Relaxed structures from a DFT study of Ru(cyclo[CH2CHCHCHCHCH])(PhEt) adsorbed on Ru(0001)

They can include metastable forms and reference structures, such as a clean host or a free molecule. Learned potentials proposed many of the starting structures, and made any amorphous part.

A slab (C14H17Ru101), relaxed in rev-vdW-DF2 with the first 50 atoms held:
132
Lattice="13.5531 0 0 -6.7765 11.7373 0 0 0 25" pbc="T T F"
Ru 0 1.565 6
Ru 2.711 1.565 6
Ru 5.421 1.565 6
Ru 8.132 1.565 6
Ru 10.842 1.565 6
Ru -1.355 3.912 6
Ru 1.355 3.912 6
Ru 4.066 3.912 6
Ru 6.777 3.912 6
Ru 9.487 3.912 6
Ru -2.711 6.26 6
Ru 0 6.26 6
Ru 2.711 6.26 6
Ru 5.421 6.26 6
Ru 8.132 6.26 6
Ru -4.066 8.607 6
Ru -1.355 8.607 6
Ru 1.355 8.607 6
Ru 4.066 8.607 6
Ru 6.776 8.607 6
Ru -5.421 10.955 6
Ru -2.711 10.955 6
Ru 0 10.955 6
Ru 2.711 10.955 6
Ru 5.421 10.955 6
Ru 1.355 0.782 8.138
Ru 4.066 0.782 8.138
Ru 6.777 0.782 8.138
Ru 9.487 0.782 8.138
Ru 12.198 0.782 8.138
Ru 0 3.13 8.138
Ru 2.711 3.13 8.138
Ru 5.421 3.13 8.138
Ru 8.132 3.13 8.138
Ru 10.843 3.13 8.138
Ru -1.355 5.477 8.138
Ru 1.355 5.477 8.138
Ru 4.066 5.477 8.138
Ru 6.777 5.477 8.138
Ru 9.487 5.477 8.138
Ru -2.711 7.825 8.138
Ru 0 7.825 8.138
Ru 2.711 7.825 8.138
Ru 5.421 7.825 8.138
Ru 8.132 7.825 8.138
Ru -4.066 10.172 8.138
Ru -1.355 10.172 8.138
Ru 1.355 10.172 8.138
Ru 4.066 10.172 8.138
Ru 6.777 10.172 8.138
Ru 0.011 1.564 10.259
Ru 2.716 1.564 10.274
Ru 5.416 1.563 10.28
Ru 8.138 1.561 10.281
Ru 10.85 1.572 10.258
Ru -1.36 3.916 10.272
Ru 1.35 3.912 10.276
Ru 4.057 3.915 10.273
Ru 6.773 3.905 10.279
Ru 9.489 3.906 10.274
Ru -2.705 6.267 10.266
Ru -0.001 6.257 10.277
Ru 2.706 6.263 10.267
Ru 5.421 6.253 10.267
Ru 8.128 6.262 10.262
Ru -4.067 8.61 10.262
Ru -1.356 8.606 10.281
Ru 1.352 8.611 10.283
Ru 4.065 8.603 10.271
Ru 6.764 8.628 10.261
Ru -5.436 10.949 10.288
Ru -2.709 10.954 10.287
Ru -0.002 10.955 10.268
Ru 2.704 10.96 10.282
Ru 5.413 10.965 10.287
Ru 1.381 0.804 12.339
Ru 4.067 0.781 12.343
Ru 6.749 0.786 12.335
Ru 0.028 3.144 12.323
Ru 2.704 3.125 12.34
Ru 5.41 3.13 12.337
Ru 8.082 3.147 12.314
Ru 10.825 3.152 12.336
Ru 4.028 5.448 12.325
Ru 6.769 5.44 12.349
Ru -1.347 5.477 12.335
Ru 1.353 5.48 12.342
Ru 9.515 5.465 12.329
Ru -2.679 7.828 12.33
Ru -0.002 7.819 12.349
Ru 2.682 7.832 12.334
Ru 8.151 7.805 12.334
Ru -4.034 10.2 12.34
Ru -1.344 10.166 12.348
Ru 1.342 10.154 12.336
Ru 12.232 0.828 12.362
Ru 5.384 7.8 12.376
Ru 3.991 10.121 12.37
Ru 9.457 0.815 12.469
Ru 6.883 10.155 12.482
C 10.252 1.802 14.347
C 6.695 7.077 14.255
H 6.769 5.97 14.426
C 7.92 7.862 14.426
Ru 5.123 10.997 14.378
H -1.13 2.177 14.484
H 9.652 5.479 14.484
C 7.665 9.344 14.473
H 9.921 2.839 14.567
C 5.394 7.639 14.573
C 9.311 0.747 14.65
C 11.656 1.421 14.728
H -4.976 9.903 14.747
H 4.604 6.919 14.811
H 8.281 0.999 14.929
H -3.604 7.91 15.118
C 5.364 8.885 15.327
C 6.517 9.718 15.333
C 3.122 11.312 15.344
C 9.011 7.383 15.377
H 2.493 10.421 15.431
C 9.271 5.887 15.455
H 8.379 5.306 15.729
H 4.647 8.924 16.148
C 11.683 1.074 16.242
H 10.067 5.669 16.183
H 6.733 10.332 16.221
C 4.192 11.492 16.265
H 8.734 7.736 16.392
H 12.714 0.984 16.62
H 11.188 1.88 16.831
H 4.342 10.785 17.085

A slab (C14H17Ru101), relaxed in rev-vdW-DF2 with the first 50 atoms held:
132
Lattice="13.5531 0 0 -6.7765 11.7373 0 0 0 25" pbc="T T F"
Ru 0 1.565 6
Ru 2.711 1.565 6
Ru 5.421 1.565 6
Ru 8.132 1.565 6
Ru 10.842 1.565 6
Ru -1.355 3.912 6
Ru 1.355 3.912 6
Ru 4.066 3.912 6
Ru 6.777 3.912 6
Ru 9.487 3.912 6
Ru -2.711 6.26 6
Ru 0 6.26 6
Ru 2.711 6.26 6
Ru 5.421 6.26 6
Ru 8.132 6.26 6
Ru -4.066 8.607 6
Ru -1.355 8.607 6
Ru 1.355 8.607 6
Ru 4.066 8.607 6
Ru 6.776 8.607 6
Ru -5.421 10.955 6
Ru -2.711 10.955 6
Ru 0 10.955 6
Ru 2.711 10.955 6
Ru 5.421 10.955 6
Ru 1.355 0.782 8.138
Ru 4.066 0.782 8.138
Ru 6.777 0.782 8.138
Ru 9.487 0.782 8.138
Ru 12.198 0.782 8.138
Ru 0 3.13 8.138
Ru 2.711 3.13 8.138
Ru 5.421 3.13 8.138
Ru 8.132 3.13 8.138
Ru 10.843 3.13 8.138
Ru -1.355 5.477 8.138
Ru 1.355 5.477 8.138
Ru 4.066 5.477 8.138
Ru 6.777 5.477 8.138
Ru 9.487 5.477 8.138
Ru -2.711 7.825 8.138
Ru 0 7.825 8.138
Ru 2.711 7.825 8.138
Ru 5.421 7.825 8.138
Ru 8.132 7.825 8.138
Ru -4.066 10.172 8.138
Ru -1.355 10.172 8.138
Ru 1.355 10.172 8.138
Ru 4.066 10.172 8.138
Ru 6.777 10.172 8.138
Ru -0.002 1.564 10.276
Ru 2.713 1.563 10.284
Ru 5.421 1.55 10.25
Ru 8.133 1.566 10.263
Ru 10.842 1.566 10.273
Ru -1.357 3.911 10.271
Ru 1.367 3.902 10.282
Ru 4.061 3.915 10.267
Ru 6.781 3.921 10.266
Ru 9.484 3.912 10.273
Ru -2.718 6.258 10.279
Ru -0.012 6.261 10.254
Ru 2.707 6.261 10.267
Ru 5.416 6.254 10.283
Ru 8.129 6.26 10.278
Ru -4.069 8.606 10.282
Ru -1.357 8.608 10.265
Ru 1.347 8.613 10.254
Ru 4.072 8.607 10.264
Ru 6.785 8.606 10.283
Ru -5.422 10.955 10.274
Ru -2.715 10.951 10.28
Ru 0.001 10.957 10.278
Ru 2.712 10.956 10.271
Ru 5.423 10.959 10.272
Ru 1.362 0.785 12.341
Ru 4.082 0.757 12.338
Ru 6.779 0.782 12.326
Ru 9.488 0.781 12.341
Ru 12.195 0.786 12.342
Ru -0.009 3.089 12.329
Ru 5.438 3.132 12.316
Ru 8.15 3.123 12.325
Ru 10.848 3.131 12.342
Ru -1.402 5.46 12.333
Ru 9.478 5.472 12.344
Ru -2.724 7.823 12.333
Ru 5.46 7.848 12.329
Ru 8.147 7.817 12.348
Ru -4.07 10.172 12.345
Ru -1.357 10.188 12.333
Ru 1.347 10.213 12.332
Ru 4.092 10.21 12.321
Ru 6.786 10.178 12.335
Ru 2.725 3.089 12.371
Ru 1.328 5.429 12.375
Ru 6.746 5.457 12.391
Ru 0.01 7.82 12.375
Ru 2.756 7.877 12.384
Ru 4.066 5.469 12.489
C 3.145 5.988 14.437
C 1.799 5.359 14.5
C 0.595 6.12 14.508
C 3.15 7.483 14.508
C 0.598 7.569 14.48
C 1.908 8.203 14.49
Ru 4.871 4.273 14.6
H 6.713 1.927 14.843
H -0.329 5.616 14.816
H 5.28 7.684 14.826
H 4.385 9.218 14.824
H 1.945 9.252 14.811
H 1.751 4.333 14.872
H -0.218 8.089 14.994
C 4.334 8.166 15.161
H 4.271 1.529 15.339
H 7.681 4.197 15.334
H 3.812 5.616 15.324
C 6.139 2.656 15.42
C 4.772 2.407 15.755
C 6.711 3.922 15.755
C 4.074 3.388 16.494
C 5.929 4.843 16.489
H 2.998 3.258 16.637
H 6.317 5.856 16.622
C 4.254 8.144 16.693
H 3.38 8.715 17.04
H 4.16 7.12 17.081
H 5.155 8.594 17.136
C 4.85 4.31 17.41
H 4.204 5.125 17.764
H 5.252 3.804 18.312

A slab (C14H17Ru101), relaxed in rev-vdW-DF2 with the first 50 atoms held:
132
Lattice="13.5531 0 0 -6.7765 11.7373 0 0 0 25" pbc="T T F"
Ru 0 1.565 6
Ru 2.711 1.565 6
Ru 5.421 1.565 6
Ru 8.132 1.565 6
Ru 10.842 1.565 6
Ru -1.355 3.912 6
Ru 1.355 3.912 6
Ru 4.066 3.912 6
Ru 6.777 3.912 6
Ru 9.487 3.912 6
Ru -2.711 6.26 6
Ru 0 6.26 6
Ru 2.711 6.26 6
Ru 5.421 6.26 6
Ru 8.132 6.26 6
Ru -4.066 8.607 6
Ru -1.355 8.607 6
Ru 1.355 8.607 6
Ru 4.066 8.607 6
Ru 6.776 8.607 6
Ru -5.421 10.955 6
Ru -2.711 10.955 6
Ru 0 10.955 6
Ru 2.711 10.955 6
Ru 5.421 10.955 6
Ru 1.355 0.782 8.138
Ru 4.066 0.782 8.138
Ru 6.777 0.782 8.138
Ru 9.487 0.782 8.138
Ru 12.198 0.782 8.138
Ru 0 3.13 8.138
Ru 2.711 3.13 8.138
Ru 5.421 3.13 8.138
Ru 8.132 3.13 8.138
Ru 10.843 3.13 8.138
Ru -1.355 5.477 8.138
Ru 1.355 5.477 8.138
Ru 4.066 5.477 8.138
Ru 6.777 5.477 8.138
Ru 9.487 5.477 8.138
Ru -2.711 7.825 8.138
Ru 0 7.825 8.138
Ru 2.711 7.825 8.138
Ru 5.421 7.825 8.138
Ru 8.132 7.825 8.138
Ru -4.066 10.172 8.138
Ru -1.355 10.172 8.138
Ru 1.355 10.172 8.138
Ru 4.066 10.172 8.138
Ru 6.777 10.172 8.138
Ru 5.421 1.549 10.249
Ru -0.001 1.564 10.276
Ru 2.713 1.563 10.283
Ru 8.134 1.566 10.263
Ru 10.842 1.566 10.273
Ru -1.358 3.91 10.271
Ru 1.367 3.902 10.282
Ru 4.061 3.915 10.267
Ru 6.782 3.921 10.266
Ru 9.484 3.911 10.274
Ru -2.718 6.258 10.279
Ru -0.013 6.261 10.254
Ru 2.707 6.261 10.267
Ru 5.415 6.253 10.284
Ru 8.128 6.259 10.28
Ru -4.069 8.605 10.282
Ru -1.357 8.608 10.266
Ru 1.348 8.612 10.254
Ru 4.072 8.607 10.264
Ru 6.785 8.606 10.284
Ru -5.422 10.955 10.274
Ru -2.715 10.95 10.28
Ru 0.001 10.957 10.278
Ru 2.712 10.956 10.272
Ru 5.423 10.959 10.272
Ru 1.362 0.785 12.341
Ru 4.081 0.755 12.337
Ru 6.78 0.782 12.326
Ru 9.488 0.781 12.341
Ru 12.195 0.785 12.342
Ru -0.008 3.089 12.329
Ru 5.438 3.128 12.312
Ru 8.149 3.123 12.326
Ru 10.848 3.131 12.342
Ru -1.403 5.46 12.333
Ru 9.477 5.471 12.344
Ru -2.724 7.823 12.334
Ru 5.46 7.848 12.33
Ru 8.146 7.816 12.348
Ru -4.07 10.172 12.345
Ru -1.358 10.188 12.333
Ru 1.347 10.212 12.332
Ru 4.092 10.21 12.321
Ru 6.786 10.178 12.335
Ru 2.726 3.088 12.374
Ru 1.327 5.43 12.372
Ru 6.746 5.455 12.39
Ru 0.01 7.821 12.375
Ru 2.757 7.877 12.387
Ru 4.061 5.467 12.488
C 3.129 5.974 14.437
C 1.775 5.363 14.498
C 0.581 6.141 14.506
C 3.154 7.469 14.511
C 0.603 7.588 14.481
C 1.922 8.205 14.492
Ru 4.816 4.224 14.594
H 6.62 1.847 14.839
H -0.349 5.648 14.81
H 5.287 7.644 14.821
H 4.409 9.188 14.836
H 1.972 9.253 14.816
H 1.712 4.338 14.869
H -0.207 8.118 14.994
C 4.348 8.134 15.163
H 4.166 1.477 15.295
H 3.791 5.594 15.323
C 6.048 2.578 15.415
H 7.613 4.097 15.369
C 4.673 2.344 15.726
C 6.633 3.832 15.772
C 3.977 3.328 16.463
C 5.854 4.755 16.506
H 2.897 3.21 16.588
H 6.256 5.76 16.658
C 4.275 8.099 16.696
H 4.176 7.072 17.076
H 5.18 8.54 17.138
H 3.406 8.673 17.052
C 4.75 4.23 17.402
H 4.11 5.052 17.752
H 5.127 3.709 18.306

A slab (C14H17Ru101), relaxed in rev-vdW-DF2 with the first 50 atoms held:
132
Lattice="13.5531 0 0 -6.7765 11.7373 0 0 0 25" pbc="T T F"
Ru 0 1.565 6
Ru 2.711 1.565 6
Ru 5.421 1.565 6
Ru 8.132 1.565 6
Ru 10.842 1.565 6
Ru -1.355 3.912 6
Ru 1.355 3.912 6
Ru 4.066 3.912 6
Ru 6.777 3.912 6
Ru 9.487 3.912 6
Ru -2.711 6.26 6
Ru 0 6.26 6
Ru 2.711 6.26 6
Ru 5.421 6.26 6
Ru 8.132 6.26 6
Ru -4.066 8.607 6
Ru -1.355 8.607 6
Ru 1.355 8.607 6
Ru 4.066 8.607 6
Ru 6.776 8.607 6
Ru -5.421 10.955 6
Ru -2.711 10.955 6
Ru 0 10.955 6
Ru 2.711 10.955 6
Ru 5.421 10.955 6
Ru 1.355 0.782 8.138
Ru 4.066 0.782 8.138
Ru 6.777 0.782 8.138
Ru 9.487 0.782 8.138
Ru 12.198 0.782 8.138
Ru 0 3.13 8.138
Ru 2.711 3.13 8.138
Ru 5.421 3.13 8.138
Ru 8.132 3.13 8.138
Ru 10.843 3.13 8.138
Ru -1.355 5.477 8.138
Ru 1.355 5.477 8.138
Ru 4.066 5.477 8.138
Ru 6.777 5.477 8.138
Ru 9.487 5.477 8.138
Ru -2.711 7.825 8.138
Ru 0 7.825 8.138
Ru 2.711 7.825 8.138
Ru 5.421 7.825 8.138
Ru 8.132 7.825 8.138
Ru -4.066 10.172 8.138
Ru -1.355 10.172 8.138
Ru 1.355 10.172 8.138
Ru 4.066 10.172 8.138
Ru 6.777 10.172 8.138
Ru 8.128 6.25 10.246
Ru -2.693 10.967 10.237
Ru 0.012 1.569 10.268
Ru 2.715 1.567 10.264
Ru 5.425 1.567 10.275
Ru 8.133 1.559 10.277
Ru 10.826 1.573 10.264
Ru -1.349 3.904 10.267
Ru 1.361 3.908 10.264
Ru 4.069 3.91 10.28
Ru 6.774 3.908 10.264
Ru 9.491 3.924 10.276
Ru -2.714 6.277 10.286
Ru 0.008 6.264 10.267
Ru 2.714 6.261 10.275
Ru 5.417 6.254 10.274
Ru -4.065 8.609 10.294
Ru -1.378 8.598 10.293
Ru 1.353 8.606 10.274
Ru 4.062 8.607 10.275
Ru 6.78 8.608 10.284
Ru 2.716 10.95 10.285
Ru -5.42 10.958 10.269
Ru 0.01 10.955 10.28
Ru 5.432 10.955 10.273
Ru 4.086 0.774 12.331
Ru 6.773 0.783 12.343
Ru 9.473 0.789 12.335
Ru 12.195 0.837 12.345
Ru 2.708 3.135 12.337
Ru 5.425 3.129 12.343
Ru 8.123 3.113 12.33
Ru 10.831 3.088 12.316
Ru 0.019 3.162 12.328
Ru 1.379 5.476 12.33
Ru 4.063 5.467 12.343
Ru 6.765 5.472 12.323
Ru 2.706 7.809 12.342
Ru 5.393 7.777 12.333
Ru 0.046 7.86 12.329
Ru -1.325 10.196 12.334
Ru 1.343 10.168 12.341
Ru 1.378 0.766 12.412
Ru -1.288 5.449 12.352
Ru 9.468 5.446 12.392
Ru 8.025 7.751 12.364
Ru 4.051 10.167 12.351
Ru -4.022 10.295 12.353
Ru -2.67 7.805 12.505
Ru 6.711 10.121 12.459
H 12.393 0.825 14.248
C -2.294 6.186 14.235
C 6.359 11.672 14.183
H -1.273 5.632 14.252
Ru -4.629 8.931 14.277
H 4.674 10.369 14.436
C 5.798 10.36 14.438
C 0.954 0.261 14.54
C 10.101 5.349 14.532
H 10.293 4.274 14.664
C -2.207 7.529 14.739
H -1.213 7.977 14.842
H 1.137 1.273 14.931
H 7.833 4.155 15.022
H 6.203 6.092 15.192
C -5.083 10.931 15.242
C 9.037 5.886 15.328
C -3.258 8.03 15.609
H 6.092 8.528 15.567
C 6.32 9.604 15.649
H -4.115 11.237 15.652
C 7.954 4.946 15.787
C 9.144 7.185 15.848
C 7.801 9.829 15.858
C 6.593 5.571 16.083
H 5.867 4.79 16.352
H -2.973 8.761 16.376
H 5.765 9.966 16.543
H 8.449 7.458 16.641
H 8.332 4.429 16.692
H -5.365 9.496 16.829
H 6.631 6.29 16.914

A slab (C14H17Ru101), relaxed in rev-vdW-DF2 with the first 50 atoms held:
132
Lattice="13.5531 0 0 -6.7765 11.7373 0 0 0 25" pbc="T T F"
Ru 0 1.565 6
Ru 2.711 1.565 6
Ru 5.421 1.565 6
Ru 8.132 1.565 6
Ru 10.842 1.565 6
Ru -1.355 3.912 6
Ru 1.355 3.912 6
Ru 4.066 3.912 6
Ru 6.777 3.912 6
Ru 9.487 3.912 6
Ru -2.711 6.26 6
Ru 0 6.26 6
Ru 2.711 6.26 6
Ru 5.421 6.26 6
Ru 8.132 6.26 6
Ru -4.066 8.607 6
Ru -1.355 8.607 6
Ru 1.355 8.607 6
Ru 4.066 8.607 6
Ru 6.776 8.607 6
Ru -5.421 10.955 6
Ru -2.711 10.955 6
Ru 0 10.955 6
Ru 2.711 10.955 6
Ru 5.421 10.955 6
Ru 1.355 0.782 8.138
Ru 4.066 0.782 8.138
Ru 6.777 0.782 8.138
Ru 9.487 0.782 8.138
Ru 12.198 0.782 8.138
Ru 0 3.13 8.138
Ru 2.711 3.13 8.138
Ru 5.421 3.13 8.138
Ru 8.132 3.13 8.138
Ru 10.843 3.13 8.138
Ru -1.355 5.477 8.138
Ru 1.355 5.477 8.138
Ru 4.066 5.477 8.138
Ru 6.777 5.477 8.138
Ru 9.487 5.477 8.138
Ru -2.711 7.825 8.138
Ru 0 7.825 8.138
Ru 2.711 7.825 8.138
Ru 5.421 7.825 8.138
Ru 8.132 7.825 8.138
Ru -4.066 10.172 8.138
Ru -1.355 10.172 8.138
Ru 1.355 10.172 8.138
Ru 4.066 10.172 8.138
Ru 6.777 10.172 8.138
Ru -1.379 3.926 10.246
Ru -0.011 1.562 10.262
Ru 2.708 1.576 10.28
Ru 5.432 1.56 10.271
Ru 8.126 1.566 10.27
Ru 10.837 1.56 10.276
Ru 1.356 3.902 10.278
Ru 4.082 3.911 10.257
Ru 6.784 3.918 10.264
Ru 9.477 3.912 10.269
Ru -2.717 6.267 10.27
Ru 0.008 6.254 10.281
Ru 2.72 6.255 10.254
Ru 5.427 6.265 10.271
Ru 8.129 6.262 10.273
Ru -4.074 8.615 10.28
Ru -1.348 8.602 10.278
Ru 1.349 8.602 10.288
Ru 4.059 8.607 10.27
Ru 6.777 8.596 10.274
Ru -5.425 10.977 10.282
Ru -2.709 10.953 10.27
Ru -0.005 10.954 10.272
Ru 2.712 10.959 10.274
Ru 5.418 10.957 10.269
Ru 4.115 0.769 12.337
Ru 6.771 0.794 12.332
Ru 9.468 0.803 12.328
Ru -0.17 3.095 12.333
Ru 5.431 3.127 12.331
Ru 8.131 3.126 12.342
Ru 10.816 3.15 12.33
Ru -1.419 5.471 12.35
Ru 4.115 5.455 12.325
Ru 6.78 5.479 12.338
Ru 9.481 5.476 12.335
Ru -2.768 7.847 12.328
Ru 5.44 7.829 12.328
Ru 8.132 7.813 12.341
Ru -4.038 10.156 12.324
Ru -1.4 10.192 12.326
Ru 4.06 10.157 12.315
Ru 12.171 0.787 12.423
Ru 2.893 3.068 12.358
Ru 1.394 5.449 12.412
Ru 2.738 7.812 12.379
Ru 6.759 10.143 12.353
Ru 1.357 10.215 12.376
Ru 1.396 0.798 12.478
Ru -0.06 7.826 12.454
Ru 1.171 3.344 14.178
H 1.546 10.74 14.216
H 6.685 10.372 14.313
C 6.789 11.51 14.291
C -0.204 6.477 14.383
C 1.01 5.645 14.486
C 2.284 6.344 14.473
C 2.361 7.785 14.539
C 1.342 0.252 14.597
C 12.372 0.525 14.604
H -1.16 5.984 14.638
C -0.13 7.894 14.629
C 1.137 8.559 14.612
H 3.172 5.788 14.793
H -4.67 11.223 14.772
H 4.719 11.632 14.802
H 3.267 8.209 14.976
H -1.008 8.43 14.999
C 1.187 10 15.032
C 1.481 1.494 15.349
H 11.803 2.502 15.31
H 0.878 4.815 15.303
H 0.17 10.348 15.266
C 12.491 1.685 15.59
H 2.46 1.666 15.814
C 0.345 2.212 15.82
H 3.196 10.125 15.896
C 2.151 10.31 16.182
H 2.064 11.369 16.464
H 12.12 1.317 16.572
H 0.466 2.781 16.749
H 1.918 9.69 17.061
